Relaxed structures from a DFT study of these cases:
- the reaction Al(CH3COO)* + CH3COOH(g) → Al(CH3COO)2* + H* (on O) at a top Al atom (originally bonded to 3 O) on bare amorphous Al2O3
- a top Al atom (originally bonded to 3 O) carrying 1 CH3COO (the surface has 1 H on its O atoms) on bare amorphous Al2O3
- a top Al atom (originally bonded to 3 O) carrying 2 CH3COO (the surface has 2 H on its O atoms) on bare amorphous Al2O3

They can include metastable forms and reference structures, such as a clean host or a free molecule. Learned potentials proposed many of the starting structures, and made any amorphous part.

A slab (Al36C4H14O61), relaxed in r2SCAN+rVV10 with the first 52 atoms held:
115
Lattice="10.3634 0 0 -0.0736 10.699 0 0 0 30" pbc="T T F"
H 0.559 4.656 6
H 9.607 0.713 6.199
H 5.632 10.403 6.731
O 0.467 5.129 6.829
O 9.748 10.666 6.761
H 9.216 6.821 7.071
O 5.081 10.394 7.52
H 5.85 3.325 7.611
H 1.074 0.032 7.696
O 8.667 6.339 7.703
O 9.895 2.857 7.856
O 7.309 9.059 7.923
O 7.394 1.112 8.008
O 5.21 2.731 8.013
O 2.407 3.369 8.13
Al 9.449 4.684 8.081
Al 1.776 5.05 8.104
O 2.843 6.349 8.106
Al 8.641 10.293 8.097
O 1.708 0.529 8.281
Al 1.059 2.227 8.485
Al 5.694 1.061 8.626
O 7.882 4.029 8.639
O 9.609 8.793 8.656
Al 8.473 2.212 8.85
Al 5.698 9.097 8.78
Al 8.071 7.672 8.858
O 3.776 9.044 9.201
Al 3.864 3.176 9.336
O 0.419 4.942 9.326
O 9.387 0.712 9.424
Al 3.141 7.388 9.432
O 4.031 1.361 9.509
O 6.329 7.542 9.528
Al 2.936 10.63 9.5
O 5.972 10.427 9.972
Al 6.879 4.149 10.114
O 0.801 2.328 10.245
O 5.134 4.168 10.174
Al 10.305 8.272 10.16
O 1.593 7.613 10.329
O 9.011 7.104 10.36
O 7.605 2.534 10.503
O 2.728 4.054 10.619
Al 0.226 0.58 10.739
O 4.096 6.629 10.674
Al 0.954 4.024 10.781
O 1.936 10.629 10.955
O 7.274 5.504 11.122
Al 5.875 6.843 11.183
O 9.971 9.604 11.252
Al 4.009 4.947 11.604
H 9.02 9.718 11.455
Al 5.922 10.1 11.655
Al 8.965 6.031 11.777
Al 8.049 1.697 12
O 10.17 4.62 12.02
O 9.784 1.379 12.136
Al 1.833 7.185 12.065
O 6.333 8.374 12.141
O 7.369 0.166 12.319
O 0.095 7.375 12.487
O 4.459 10.524 12.549
O 2.441 5.625 12.63
O 5.21 5.953 12.629
O 4.563 3.493 12.71
Al 2.57 10.344 12.781
O 2.512 8.506 12.993
O 2.355 1.517 13.156
Al 0.612 1.398 13.439
O 7.543 2.685 13.432
O 8.56 5.833 13.496
Al 0.012 8.762 13.62
O 0.769 10.361 13.574
Al 3.483 2.635 13.831
Al 5.913 3.248 13.839
Al 6.982 8.471 13.772
Al 9.908 4.621 13.916
O 8.655 9.014 14.131
O 10.325 2.828 14.202
Al 4.929 0.067 14.309
Al 5.131 6.127 14.328
Al 2.364 5.374 14.402
O 4.984 1.825 14.535
O 6.527 7.123 14.792
O 6.332 9.874 14.76
O 3.374 10.024 14.802
Al 8.685 2.575 14.864
O 2.91 3.846 14.869
O 6.066 4.683 14.881
O 0.681 5.581 14.894
O 3.526 6.693 14.865
Al 2.703 8.4 14.917
Al 7.671 5.649 15.02
O 0.89 8.189 15.081
Al 7.988 10.193 15.344
O 8.664 4.211 15.377
O 8.604 1.06 15.597
Al 0.231 6.898 16.088
O 8.792 6.629 16.173
H 8.383 7.464 16.46
O 2.933 8.249 16.841
O 8.316 9.271 16.856
O 1.577 6.511 17.25
C 2.509 7.329 17.577
O 10.209 8.356 17.566
C 9.393 9.285 17.595
H 9.644 0.663 17.875
C 9.584 10.46 18.491
C 3.118 7.128 18.926
H 3.483 6.102 18.996
H 0.151 10.382 19.044
H 3.925 7.833 19.099
H 8.735 10.533 19.173
H 2.342 7.242 19.684

A slab (Al36C4H14O61), relaxed in r2SCAN+rVV10 with the first 52 atoms held:
115
Lattice="10.3634 0 0 -0.0736 10.699 0 0 0 30" pbc="T T F"
H 0.559 4.656 6
H 9.607 0.713 6.199
H 5.632 10.403 6.731
O 0.467 5.129 6.829
O 9.748 10.666 6.761
H 9.216 6.821 7.071
O 5.081 10.394 7.52
H 5.85 3.325 7.611
H 1.074 0.032 7.696
O 8.667 6.339 7.703
O 9.895 2.857 7.856
O 7.309 9.059 7.923
O 7.394 1.112 8.008
O 5.21 2.731 8.013
O 2.407 3.369 8.13
Al 9.449 4.684 8.081
Al 1.776 5.05 8.104
O 2.843 6.349 8.106
Al 8.641 10.293 8.097
O 1.708 0.529 8.281
Al 1.059 2.227 8.485
Al 5.694 1.061 8.626
O 7.882 4.029 8.639
O 9.609 8.793 8.656
Al 8.473 2.212 8.85
Al 5.698 9.097 8.78
Al 8.071 7.672 8.858
O 3.776 9.044 9.201
Al 3.864 3.176 9.336
O 0.419 4.942 9.326
O 9.387 0.712 9.424
Al 3.141 7.388 9.432
O 4.031 1.361 9.509
O 6.329 7.542 9.528
Al 2.936 10.63 9.5
O 5.972 10.427 9.972
Al 6.879 4.149 10.114
O 0.801 2.328 10.245
O 5.134 4.168 10.174
Al 10.305 8.272 10.16
O 1.593 7.613 10.329
O 9.011 7.104 10.36
O 7.605 2.534 10.503
O 2.728 4.054 10.619
Al 0.226 0.58 10.739
O 4.096 6.629 10.674
Al 0.954 4.024 10.781
O 1.936 10.629 10.955
O 7.274 5.504 11.122
Al 5.875 6.843 11.183
O 9.971 9.604 11.252
Al 4.009 4.947 11.604
Al 5.822 10.161 11.668
Al 8.923 6.029 11.758
O 10.205 4.724 11.895
Al 8.021 1.708 12.016
Al 1.841 7.204 12.078
O 9.756 1.38 12.177
O 6.233 8.426 12.157
O 7.129 0.333 12.447
O 0.09 7.33 12.514
O 5.225 5.936 12.617
O 4.365 10.574 12.624
O 4.493 3.489 12.742
O 2.441 5.649 12.701
Al 2.49 10.415 12.711
Al 10.1 9.026 12.928
O 2.564 8.549 12.957
O 2.227 1.515 13.348
O 7.529 2.791 13.443
O 8.629 5.601 13.541
O 0.773 10.291 13.574
Al 0.415 1.347 13.651
Al 10.233 4.811 13.671
Al 6.933 8.567 13.767
Al 3.424 2.643 13.907
Al 5.866 3.266 13.853
O 8.639 9.021 13.917
O -0.019 3.1 14.104
Al 5.202 6.161 14.312
Al 4.985 0.087 14.377
Al 2.458 5.455 14.504
O 4.963 1.855 14.586
Al 8.746 2.729 14.739
O 6.611 7.144 14.726
Al 2.782 8.406 14.777
O 6.481 9.997 14.82
O 6.095 4.714 14.866
O 0.753 5.652 14.904
O 3.647 6.751 14.917
O 9.188 1.057 14.953
O 2.955 3.901 14.96
Al 7.707 5.646 15.05
O 3.634 9.871 15.07
Al 8.235 10.279 15.12
O 1.284 8.116 15.534
O 8.404 4.064 15.823
O 8.839 6.637 16.113
Al 0.313 6.891 16.251
H 8.423 7.429 16.482
H 9.128 4.159 16.552
O 8.667 9.52 16.663
H 0.997 10.669 17.026
C 9.767 9.39 17.356
O 10.264 3.921 17.488
O 1.038 5.853 17.528
H 2.797 3.714 17.618
H 10.02 0.823 17.694
O 10.182 8.265 17.664
C 0.168 10.607 17.742
C 0.906 4.594 17.773
C 2.086 3.935 18.42
H 0.611 10.465 18.725
H 1.796 3.005 18.901
H 2.57 4.611 19.123

A slab (Al36C4H14O61), relaxed in r2SCAN+rVV10 with the first 52 atoms held:
115
Lattice="10.3634 0 0 -0.0736 10.699 0 0 0 30" pbc="T T F"
H 0.559 4.656 6
H 9.607 0.713 6.199
H 5.632 10.403 6.731
O 0.467 5.129 6.829
O 9.748 10.666 6.761
H 9.216 6.821 7.071
O 5.081 10.394 7.52
H 5.85 3.325 7.611
H 1.074 0.032 7.696
O 8.667 6.339 7.703
O 9.895 2.857 7.856
O 7.309 9.059 7.923
O 7.394 1.112 8.008
O 5.21 2.731 8.013
O 2.407 3.369 8.13
Al 9.449 4.684 8.081
Al 1.776 5.05 8.104
O 2.843 6.349 8.106
Al 8.641 10.293 8.097
O 1.708 0.529 8.281
Al 1.059 2.227 8.485
Al 5.694 1.061 8.626
O 7.882 4.029 8.639
O 9.609 8.793 8.656
Al 8.473 2.212 8.85
Al 5.698 9.097 8.78
Al 8.071 7.672 8.858
O 3.776 9.044 9.201
Al 3.864 3.176 9.336
O 0.419 4.942 9.326
O 9.387 0.712 9.424
Al 3.141 7.388 9.432
O 4.031 1.361 9.509
O 6.329 7.542 9.528
Al 2.936 10.63 9.5
O 5.972 10.427 9.972
Al 6.879 4.149 10.114
O 0.801 2.328 10.245
O 5.134 4.168 10.174
Al 10.305 8.272 10.16
O 1.593 7.613 10.329
O 9.011 7.104 10.36
O 7.605 2.534 10.503
O 2.728 4.054 10.619
Al 0.226 0.58 10.739
O 4.096 6.629 10.674
Al 0.954 4.024 10.781
O 1.936 10.629 10.955
O 7.274 5.504 11.122
Al 5.875 6.843 11.183
O 9.971 9.604 11.252
Al 4.009 4.947 11.604
Al 5.822 10.163 11.666
Al 8.925 6.029 11.759
O 10.205 4.719 11.899
Al 8.022 1.71 12.018
Al 1.84 7.205 12.077
O 9.756 1.381 12.181
O 6.231 8.427 12.153
O 7.129 0.334 12.446
O 0.088 7.329 12.512
O 5.224 5.936 12.618
O 4.365 10.578 12.619
O 4.496 3.49 12.742
O 2.44 5.65 12.701
Al 2.492 10.415 12.709
Al 10.1 9.025 12.929
O 2.565 8.55 12.952
O 2.229 1.518 13.345
O 7.532 2.786 13.452
O 8.627 5.597 13.54
O 0.774 10.292 13.57
Al 0.421 1.346 13.65
Al 10.227 4.801 13.676
Al 6.93 8.566 13.762
Al 3.425 2.645 13.907
Al 5.868 3.265 13.854
O 8.636 9.019 13.916
O 10.34 3.09 14.114
Al 5.198 6.16 14.313
Al 4.984 0.089 14.372
Al 2.452 5.46 14.504
O 4.962 1.856 14.586
O 6.609 7.144 14.724
Al 8.744 2.719 14.753
Al 2.78 8.411 14.773
O 6.475 9.994 14.812
O 6.094 4.713 14.868
O 0.746 5.648 14.908
O 3.643 6.753 14.919
O 9.184 1.047 14.981
O 2.954 3.905 14.957
Al 7.705 5.644 15.049
O 3.634 9.873 15.062
Al 8.227 10.268 15.125
O 1.276 8.118 15.512
O 8.407 4.067 15.827
O 8.827 6.65 16.111
Al 0.299 6.91 16.238
H 8.409 7.475 16.399
H 9.129 4.164 16.557
O 8.6 9.483 16.667
H 0.137 0.615 17.54
O 10.266 3.936 17.499
O 1.011 5.884 17.532
C 9.609 9.377 17.495
H 2.785 3.743 17.593
O 10.198 8.306 17.651
C 0.899 4.624 17.776
C 9.998 10.601 18.25
C 2.095 3.981 18.409
H 9.194 0.381 18.685
H 1.82 3.059 18.916
H 0.371 10.364 19.012
H 2.596 4.67 19.086

A slab (Al36C4H14O61), relaxed in r2SCAN+rVV10 with the first 52 atoms held:
115
Lattice="10.3634 0 0 -0.0736 10.699 0 0 0 30" pbc="T T F"
H 0.559 4.656 6
H 9.607 0.713 6.199
H 5.632 10.403 6.731
O 0.467 5.129 6.829
O 9.748 10.666 6.761
H 9.216 6.821 7.071
O 5.081 10.394 7.52
H 5.85 3.325 7.611
H 1.074 0.032 7.696
O 8.667 6.339 7.703
O 9.895 2.857 7.856
O 7.309 9.059 7.923
O 7.394 1.112 8.008
O 5.21 2.731 8.013
O 2.407 3.369 8.13
Al 9.449 4.684 8.081
Al 1.776 5.05 8.104
O 2.843 6.349 8.106
Al 8.641 10.293 8.097
O 1.708 0.529 8.281
Al 1.059 2.227 8.485
Al 5.694 1.061 8.626
O 7.882 4.029 8.639
O 9.609 8.793 8.656
Al 8.473 2.212 8.85
Al 5.698 9.097 8.78
Al 8.071 7.672 8.858
O 3.776 9.044 9.201
Al 3.864 3.176 9.336
O 0.419 4.942 9.326
O 9.387 0.712 9.424
Al 3.141 7.388 9.432
O 4.031 1.361 9.509
O 6.329 7.542 9.528
Al 2.936 10.63 9.5
O 5.972 10.427 9.972
Al 6.879 4.149 10.114
O 0.801 2.328 10.245
O 5.134 4.168 10.174
Al 10.305 8.272 10.16
O 1.593 7.613 10.329
O 9.011 7.104 10.36
O 7.605 2.534 10.503
O 2.728 4.054 10.619
Al 0.226 0.58 10.739
O 4.096 6.629 10.674
Al 0.954 4.024 10.781
O 1.936 10.629 10.955
O 7.274 5.504 11.122
Al 5.875 6.843 11.183
O 9.971 9.604 11.252
Al 4.009 4.947 11.604
Al 5.858 10.17 11.669
O 10.141 4.7 11.824
Al 8.917 5.991 11.76
Al 8.057 1.731 11.997
Al 1.839 7.185 12.095
O 9.786 1.403 12.169
O 6.269 8.437 12.154
O 7.165 0.359 12.453
O 5.169 5.97 12.62
O 0.109 7.361 12.574
O 4.389 10.573 12.606
O 2.101 5.562 12.75
Al 2.519 10.413 12.707
O 4.504 3.538 12.763
Al 10.119 9.065 12.928
O 2.595 8.525 12.966
O 2.302 1.525 13.346
O 7.578 2.88 13.362
Al 0.374 5.072 13.527
Al 0.492 1.424 13.615
O 8.82 5.642 13.573
O 0.809 10.326 13.563
Al 5.911 3.28 13.832
Al 6.965 8.606 13.77
Al 3.45 2.692 13.93
O 8.662 9.112 13.919
O 0.2 3.257 13.996
Al 5.205 6.15 14.314
Al 4.982 0.111 14.356
Al 8.923 2.967 14.515
O 5.011 1.875 14.556
O 6.632 7.158 14.677
O 9.255 1.25 14.819
O 6.18 4.733 14.833
Al 2.822 8.385 14.773
O 6.485 10.054 14.781
Al 7.779 5.71 14.974
O 3.689 6.741 15.003
Al 8.222 10.497 14.965
O 3.041 3.862 15.086
O 3.649 9.873 15.054
O 0.777 5.644 15.212
Al 2.527 5.422 15.455
O 1.368 8.141 15.641
O 8.494 4.107 15.811
O 8.792 6.707 16.155
Al 0.234 7.043 16.307
H 9.258 4.34 16.353
H 8.32 7.442 16.565
O 8.616 9.854 16.584
H 1.102 10.648 16.698
C 9.729 9.643 17.206
H 10.278 1.042 17.343
O 2.691 5.507 17.288
C 0.384 0.069 17.45
O 10.028 8.496 17.582
O 0.645 6.143 17.886
C 1.778 5.649 18.148
H 0.782 10.649 18.424
H 2.407 4.178 19.538
C 2.069 5.215 19.547
H 2.897 5.814 19.928
H 1.2 5.335 20.185

A slab (Al36C4H14O61), relaxed in r2SCAN+rVV10 with the first 52 atoms held:
115
Lattice="10.3634 0 0 -0.0736 10.699 0 0 0 30" pbc="T T F"
H 0.559 4.656 6
H 9.607 0.713 6.199
H 5.632 10.403 6.731
O 0.467 5.129 6.829
O 9.748 10.666 6.761
H 9.216 6.821 7.071
O 5.081 10.394 7.52
H 5.85 3.325 7.611
H 1.074 0.032 7.696
O 8.667 6.339 7.703
O 9.895 2.857 7.856
O 7.309 9.059 7.923
O 7.394 1.112 8.008
O 5.21 2.731 8.013
O 2.407 3.369 8.13
Al 9.449 4.684 8.081
Al 1.776 5.05 8.104
O 2.843 6.349 8.106
Al 8.641 10.293 8.097
O 1.708 0.529 8.281
Al 1.059 2.227 8.485
Al 5.694 1.061 8.626
O 7.882 4.029 8.639
O 9.609 8.793 8.656
Al 8.473 2.212 8.85
Al 5.698 9.097 8.78
Al 8.071 7.672 8.858
O 3.776 9.044 9.201
Al 3.864 3.176 9.336
O 0.419 4.942 9.326
O 9.387 0.712 9.424
Al 3.141 7.388 9.432
O 4.031 1.361 9.509
O 6.329 7.542 9.528
Al 2.936 10.63 9.5
O 5.972 10.427 9.972
Al 6.879 4.149 10.114
O 0.801 2.328 10.245
O 5.134 4.168 10.174
Al 10.305 8.272 10.16
O 1.593 7.613 10.329
O 9.011 7.104 10.36
O 7.605 2.534 10.503
O 2.728 4.054 10.619
Al 0.226 0.58 10.739
O 4.096 6.629 10.674
Al 0.954 4.024 10.781
O 1.936 10.629 10.955
O 7.274 5.504 11.122
Al 5.875 6.843 11.183
O 9.971 9.604 11.252
Al 4.009 4.947 11.604
Al 5.954 10.15 11.714
Al 8.935 6.015 11.782
O 10.063 4.519 11.944
Al 8.159 1.884 12.038
Al 1.754 7.178 12.041
O 9.837 1.328 12.202
O 6.298 8.408 12.17
O 2.275 5.615 12.513
O 0.041 7.324 12.486
O 7.242 0.456 12.626
O 5.278 5.872 12.551
Al 2.518 10.271 12.645
O 4.411 10.474 12.604
O 2.701 8.392 12.898
Al 9.978 8.981 12.907
O 7.787 3.029 13.299
O 3.936 4.023 13.309
O 2.334 1.309 13.422
O 8.537 5.735 13.531
O 0.881 10.051 13.48
Al 0.472 1.087 13.697
Al 9.728 4.331 13.741
Al 6.876 8.324 13.864
O 8.508 9.027 13.875
Al 3.442 2.51 14.014
Al 2.383 5.081 14.2
Al 5.114 5.66 14.227
O 0.136 2.772 14.325
Al 7.926 0.063 14.395
Al 4.809 10.612 14.374
O 4.961 1.728 14.496
Al 6.493 2.752 14.501
Al 3.007 8.098 14.612
O 0.675 5.295 14.742
O 6.401 6.894 14.746
O 6.339 9.822 14.719
O 3.555 6.358 14.827
O 9.543 0.613 14.897
O 6.147 4.42 15.031
Al 7.609 5.53 15.019
O 3.659 9.593 15.136
H 1.559 3.175 15.212
O 2.498 3.482 15.216
O 7.443 1.634 15.462
Al 9.134 2.298 15.489
O 8.847 4.17 15.522
O 1.462 7.897 15.498
Al 10.119 5.399 16.257
O 8.549 6.352 16.371
H 8.494 7.291 16.552
C 1.151 7.829 16.722
O 9.904 2.207 17.169
O 0.567 6.818 17.198
H 0.717 9.79 17.306
H 2.42 9.398 17.376
O 0.29 4.281 17.599
C 1.426 9.006 17.596
C 0.157 3.05 17.874
H 1.301 8.761 18.647
H 1.886 2.413 18.874
C 0.83 2.564 19.115
H 0.407 1.618 19.442
H 0.779 3.318 19.897
